Relaxed structures from a DFT study of atomic O adsorbed on Al-terminated γ-TiAl(110)

They can include metastable forms and reference structures, such as a clean host or a free molecule. Learned potentials proposed many of the starting structures, and made any amorphous part.

A slab (Al48OTi36), relaxed in rev-vdW-DF2 with the first 48 atoms held:
85
Lattice="12.1905 0 0 -4.0635 11.2331 0 0 0 22.5" pbc="T T F"
Al 0 1.404 6
Al 4.064 1.404 6
Al 8.127 1.404 6
Al 0 4.212 6
Al 4.064 4.212 6
Al 8.127 4.212 6
Al 0 7.021 6
Al 4.064 7.021 6
Al 8.127 7.021 6
Al 0 9.829 6
Al 4.064 9.829 6
Al 8.127 9.829 6
Ti 2.032 0 7.404
Ti 6.095 0 7.404
Ti 10.159 0 7.404
Ti 2.032 2.808 7.404
Ti 6.095 2.808 7.404
Ti 10.159 2.808 7.404
Ti -2.032 5.617 7.404
Ti 2.032 5.617 7.404
Ti 6.095 5.617 7.404
Ti -2.032 8.425 7.404
Ti 2.032 8.425 7.404
Ti 6.095 8.425 7.404
Al 0 1.404 8.808
Al 4.064 1.404 8.808
Al 8.127 1.404 8.808
Al 0 4.212 8.808
Al 4.064 4.212 8.808
Al 8.127 4.212 8.808
Al 0 7.021 8.808
Al 4.064 7.021 8.808
Al 8.127 7.021 8.808
Al 0 9.829 8.808
Al 4.064 9.829 8.808
Al 8.127 9.829 8.808
Ti 2.032 0 10.212
Ti 6.095 0 10.212
Ti 10.159 0 10.212
Ti 2.032 2.808 10.212
Ti 6.095 2.808 10.212
Ti 10.159 2.808 10.212
Ti -2.032 5.617 10.212
Ti 2.032 5.617 10.212
Ti 6.095 5.617 10.212
Ti -2.032 8.425 10.212
Ti 2.032 8.425 10.212
Ti 6.095 8.425 10.212
Al 0.002 1.419 11.619
Al 8.129 1.428 11.624
Al 0.012 4.228 11.626
Al 4.052 4.197 11.626
Al 8.127 4.213 11.636
Al 4.061 7.006 11.619
Al 8.125 6.997 11.624
Al 4.068 9.832 11.612
Al 8.123 9.825 11.613
Al 4.058 1.365 11.652
Al 0.006 7.06 11.652
Al 0 9.829 11.677
Ti 10.16 0.07 12.966
Ti 2.038 2.781 13.031
Ti 6.054 2.777 13.048
Ti 10.194 2.846 13.045
Ti -1.99 5.648 13.048
Ti 2.026 5.643 13.031
Ti 6.06 5.579 13.045
Ti 6.093 8.354 12.966
Ti -2.145 8.437 13.106
Ti 2.148 8.451 13.103
Ti -2.147 11.207 13.102
Ti 2.146 11.221 13.106
Al 8.127 4.213 14.345
Al 4.049 1.343 14.356
Al -0.007 1.451 14.363
Al 8.149 1.468 14.354
Al 0.025 4.247 14.367
Al 4.039 4.177 14.367
Al 4.07 6.973 14.363
Al 8.105 6.957 14.353
Al 0.015 7.081 14.356
Al 0.001 9.829 14.352
O 6.096 9.829 14.415
Al 4.156 9.835 14.488
Al 8.036 9.823 14.488

A slab (Al48OTi36), relaxed in rev-vdW-DF2 with the first 48 atoms held:
85
Lattice="12.1905 0 0 -4.0635 11.2331 0 0 0 22.5" pbc="T T F"
Al 0 1.404 6
Al 4.064 1.404 6
Al 8.127 1.404 6
Al 0 4.212 6
Al 4.064 4.212 6
Al 8.127 4.212 6
Al 0 7.021 6
Al 4.064 7.021 6
Al 8.127 7.021 6
Al 0 9.829 6
Al 4.064 9.829 6
Al 8.127 9.829 6
Ti 2.032 0 7.404
Ti 6.095 0 7.404
Ti 10.159 0 7.404
Ti 2.032 2.808 7.404
Ti 6.095 2.808 7.404
Ti 10.159 2.808 7.404
Ti -2.032 5.617 7.404
Ti 2.032 5.617 7.404
Ti 6.095 5.617 7.404
Ti -2.032 8.425 7.404
Ti 2.032 8.425 7.404
Ti 6.095 8.425 7.404
Al 0 1.404 8.808
Al 4.064 1.404 8.808
Al 8.127 1.404 8.808
Al 0 4.212 8.808
Al 4.064 4.212 8.808
Al 8.127 4.212 8.808
Al 0 7.021 8.808
Al 4.064 7.021 8.808
Al 8.127 7.021 8.808
Al 0 9.829 8.808
Al 4.064 9.829 8.808
Al 8.127 9.829 8.808
Ti 2.032 0 10.212
Ti 6.095 0 10.212
Ti 10.159 0 10.212
Ti 2.032 2.808 10.212
Ti 6.095 2.808 10.212
Ti 10.159 2.808 10.212
Ti -2.032 5.617 10.212
Ti 2.032 5.617 10.212
Ti 6.095 5.617 10.212
Ti -2.032 8.425 10.212
Ti 2.032 8.425 10.212
Ti 6.095 8.425 10.212
Al 0.005 1.412 11.642
Al 4.07 1.402 11.624
Al 8.128 1.404 11.626
Al 8.119 4.197 11.613
Al 8.118 7.039 11.614
Al 0.005 9.814 11.634
Al 4.07 9.83 11.625
Al 8.128 9.839 11.634
Al 0.008 4.222 11.664
Al 4.056 4.237 11.653
Al 0.006 7.009 11.665
Al 4.057 6.998 11.652
Ti 10.148 0.007 13.047
Ti 2.076 2.806 13.008
Ti 6.093 2.814 13.026
Ti 6.154 5.619 13.038
Ti 10.036 5.618 12.975
Ti 2.079 8.419 13.011
Ti 6.092 8.432 13.03
Ti -2.004 11.227 13.035
Ti 2.039 11.231 13.025
Ti 10.148 2.815 13.054
Ti -2.043 8.417 13.053
Ti 1.961 5.617 13.341
Al 0.046 1.365 14.362
Al 4.081 1.405 14.36
Al 8.113 1.405 14.355
Al -0.112 4.063 14.433
Al 4.122 4.207 14.378
Al 8.12 4.199 14.37
Al 4.122 7.029 14.379
Al 8.117 7.039 14.373
Al -0.123 7.164 14.437
Al 4.069 9.833 14.361
Al 8.126 9.839 14.355
Al 0.047 9.855 14.365
O 0.665 5.617 14.922
